Relaxed structures from a DFT study of S substituting for Si at the coincidence interface of tetragonal WSi2(110) with Ti-terminated TiN(111)

They can include metastable forms and reference structures, such as a clean host or a free molecule. Learned potentials proposed many of the starting structures, and made any amorphous part.

A slab (N27SSi47Ti36W24, net moment 4.9 μB), relaxed in r2SCAN with the first 30 atoms held:
135
Lattice="9.0291 0 0 4.4596 7.8509 0 0 0 33.88" pbc="T T F"
N 1.391 0.818 12.52
N 4.408 0.818 12.522
N 7.414 0.821 12.527
N 2.881 3.44 12.522
N 5.901 3.442 12.517
N 8.901 3.417 12.461
N 4.369 6.053 12.527
N 7.361 6.063 12.461
N 10.404 6.063 12.454
Ti 8.886 5.18 13.422
Ti 10.402 2.576 13.632
Ti 7.371 7.783 13.632
Ti 4.413 2.576 13.725
Ti 7.414 2.59 13.675
Ti 5.907 5.179 13.675
Ti 11.871 5.183 13.668
Ti 10.363 7.774 13.668
Ti 13.374 7.792 13.751
Si 8.937 2.497 15.885
Si 11.16 3.834 15.91
Si 6.61 3.855 15.916
Si 6.579 6.549 15.885
Si 11.193 6.523 15.89
Si 8.839 7.822 15.91
W 6.65 1.259 16.034
W 4.373 5.172 16.034
W 8.887 5.18 15.976
W 2.151 1.26 16.056
Si 4.372 2.553 16.194
Si 13.402 7.808 16.215
S 8.913 3.438 4.777
Ti 4.398 2.567 6.508
Ti 7.424 2.577 6.488
Ti 10.403 2.579 6.488
Ti 5.855 5.201 6.509
Ti 8.896 5.162 6.487
Ti 11.935 5.199 6.509
Ti 7.374 7.806 6.508
Ti 10.38 7.806 6.508
Ti 13.392 7.769 6.508
N 2.917 1.684 7.613
N 5.89 1.684 7.613
N 8.918 1.687 7.596
N 4.385 4.308 7.621
N 7.389 4.313 7.594
N 10.41 4.313 7.594
N 5.873 6.932 7.618
N 11.89 6.933 7.619
N 8.881 6.952 7.607
Ti 1.4 0.825 8.819
Ti 4.409 0.823 8.818
Ti 7.416 0.826 8.825
Ti 2.883 3.434 8.818
Ti 5.896 3.434 8.818
Ti 8.904 3.435 8.797
Ti 4.373 6.055 8.837
Ti 7.383 6.057 8.8
Ti 10.388 6.056 8.8
N 8.891 5.183 10.042
N 4.398 2.568 10.085
N 7.403 2.555 10.062
N 10.417 2.555 10.063
N 5.875 5.185 10.065
N 11.91 5.186 10.066
N 7.36 7.806 10.065
N 10.388 7.807 10.066
N 13.387 7.803 10.073
Ti 2.906 1.699 11.334
Ti 5.899 1.695 11.348
Ti 8.918 1.697 11.31
Ti 4.381 4.303 11.346
Ti 7.373 4.299 11.266
Ti 10.42 4.304 11.267
Ti 5.873 6.928 11.311
Ti 8.883 6.947 11.27
Ti 11.881 6.923 11.314
Si 5.532 0.597 18.247
Si 7.78 1.913 18.247
W 10.027 3.219 18.248
Si 3.245 4.527 18.247
Si 7.77 4.53 18.206
Si 5.5 5.832 18.247
Si 10.005 5.831 18.204
W 7.745 7.14 18.248
Si 1.034 0.61 18.314
Si 3.252 1.901 18.305
W 5.528 3.225 18.279
W 12.244 7.135 18.282
W 2.141 1.254 20.543
W 6.657 1.254 20.529
Si 4.399 2.568 20.544
Si 8.909 2.574 20.529
Si 6.642 3.874 20.539
Si 11.141 3.873 20.525
W 4.371 5.181 20.529
W 8.887 5.181 20.519
Si 6.632 6.487 20.529
Si 11.132 6.487 20.543
Si 8.863 7.787 20.526
Si 13.371 7.79 20.547
Si 1.018 0.601 22.817
Si 5.531 0.598 22.81
Si 3.261 1.906 22.811
Si 7.778 1.908 22.804
W 5.512 3.216 22.781
W 10.033 3.21 22.789
Si 3.245 4.526 22.81
Si 7.773 4.532 22.812
Si 5.493 5.833 22.804
Si 10.003 5.83 22.801
W 12.251 7.139 22.802
W 7.74 7.151 22.789
W 2.139 1.253 25.049
W 6.654 1.261 25.032
W 4.376 5.175 25.032
W 8.861 5.166 24.997
Si 4.384 2.56 25.072
Si 8.912 2.569 25.099
Si 6.644 3.876 25.071
Si 11.131 3.902 25.123
Si 6.629 6.493 25.099
Si 11.118 6.479 25.131
Si 8.883 7.764 25.123
Si 13.365 7.787 25.108
W 5.532 3.228 27.177
W 10.047 3.219 27.246
W 12.243 7.134 27.239
W 7.754 7.159 27.246
Si 1.039 0.613 27.346
Si 5.553 0.668 27.385
Si 3.284 1.92 27.351
Si 7.736 1.917 27.352
Si 3.316 4.511 27.385
Si 7.814 4.556 27.353
Si 5.481 5.792 27.352

A slab (N27SSi47Ti36W24, net moment 5.3 μB), relaxed in r2SCAN with the first 30 atoms held:
135
Lattice="9.0291 0 0 4.4596 7.8509 0 0 0 33.88" pbc="T T F"
N 1.391 0.818 12.52
N 4.408 0.818 12.522
N 7.414 0.821 12.527
N 2.881 3.44 12.522
N 5.901 3.442 12.517
N 8.901 3.417 12.461
N 4.369 6.053 12.527
N 7.361 6.063 12.461
N 10.404 6.063 12.454
Ti 8.886 5.18 13.422
Ti 10.402 2.576 13.632
Ti 7.371 7.783 13.632
Ti 4.413 2.576 13.725
Ti 7.414 2.59 13.675
Ti 5.907 5.179 13.675
Ti 11.871 5.183 13.668
Ti 10.363 7.774 13.668
Ti 13.374 7.792 13.751
Si 8.937 2.497 15.885
Si 11.16 3.834 15.91
Si 6.61 3.855 15.916
Si 6.579 6.549 15.885
Si 11.193 6.523 15.89
Si 8.839 7.822 15.91
W 6.65 1.259 16.034
W 4.373 5.172 16.034
W 8.887 5.18 15.976
W 2.151 1.26 16.056
Si 4.372 2.553 16.194
Si 13.402 7.808 16.215
Ti 4.4 2.568 6.505
Ti 7.402 2.567 6.503
Ti 10.421 2.563 6.504
Ti 5.881 5.179 6.503
Ti 8.896 5.185 6.504
Ti 11.904 5.183 6.503
Ti 7.369 7.806 6.504
Ti 10.38 7.802 6.503
Ti 13.391 7.801 6.502
N 2.898 1.694 7.611
N 5.907 1.692 7.612
N 8.915 1.691 7.608
N 4.383 4.311 7.612
N 7.393 4.31 7.606
N 10.405 4.309 7.605
N 5.868 6.927 7.608
N 8.879 6.93 7.605
N 11.894 6.93 7.609
Ti 1.397 0.82 8.82
Ti 4.407 0.821 8.82
Ti 7.417 0.821 8.826
Ti 2.885 3.437 8.82
Ti 5.893 3.437 8.82
Ti 8.903 3.434 8.802
Ti 4.371 6.054 8.826
Ti 7.377 6.056 8.803
Ti 10.392 6.056 8.802
N 8.891 5.182 10.044
N 4.397 2.567 10.084
N 7.403 2.554 10.064
N 10.416 2.555 10.064
N 5.871 5.186 10.064
N 11.912 5.187 10.065
N 7.359 7.806 10.064
N 10.387 7.807 10.065
N 13.386 7.798 10.072
Ti 2.906 1.699 11.334
Ti 5.898 1.695 11.348
Ti 8.918 1.697 11.312
Ti 4.38 4.303 11.348
Ti 7.372 4.298 11.268
Ti 10.42 4.304 11.27
Ti 5.873 6.928 11.312
Ti 8.883 6.946 11.27
Ti 11.88 6.922 11.316
Si 5.532 0.6 18.248
Si 7.781 1.916 18.248
W 10.027 3.222 18.248
Si 3.245 4.53 18.248
Si 7.771 4.533 18.207
Si 5.5 5.835 18.248
Si 10.006 5.834 18.205
W 7.745 7.143 18.248
Si 1.034 0.612 18.314
Si 3.251 1.903 18.304
W 5.529 3.228 18.278
W 12.245 7.137 18.283
W 2.141 1.259 20.541
W 6.657 1.259 20.531
Si 4.398 2.572 20.539
Si 8.912 2.579 20.532
Si 6.643 3.879 20.537
Si 11.142 3.878 20.527
W 4.373 5.185 20.531
W 8.889 5.186 20.518
Si 6.634 6.493 20.532
Si 11.133 6.492 20.545
Si 8.864 7.791 20.527
Si 13.371 7.795 20.548
Si 1.021 0.608 22.815
Si 5.532 0.604 22.814
Si 3.263 1.913 22.807
Si 7.782 1.912 22.807
W 5.511 3.222 22.776
W 10.034 3.219 22.792
Si 3.246 4.532 22.814
Si 7.778 4.541 22.806
Si 5.494 5.844 22.807
Si 10.007 5.838 22.804
W 12.252 7.145 22.804
W 7.743 7.156 22.792
W 2.147 1.265 25.036
W 6.658 1.27 25.033
Si 6.619 3.868 25.017
W 4.38 5.185 25.033
W 8.849 5.166 25.002
Si 4.378 2.563 25.067
Si 8.923 2.573 25.112
Si 11.132 3.914 25.145
Si 6.631 6.511 25.112
Si 8.888 7.769 25.145
Si 13.385 7.806 25.101
Si 11.122 6.489 25.151
W 5.501 3.218 27.172
Si 7.684 4.489 27.222
W 12.3 7.175 27.234
Si 1.077 0.643 27.349
Si 3.257 1.912 27.328
W 10.025 3.3 27.292
W 7.807 7.111 27.292
Si 5.595 0.639 27.413
Si 7.738 1.903 27.354
Si 3.305 4.574 27.413
Si 5.462 5.812 27.354
S 8.934 5.216 28.787
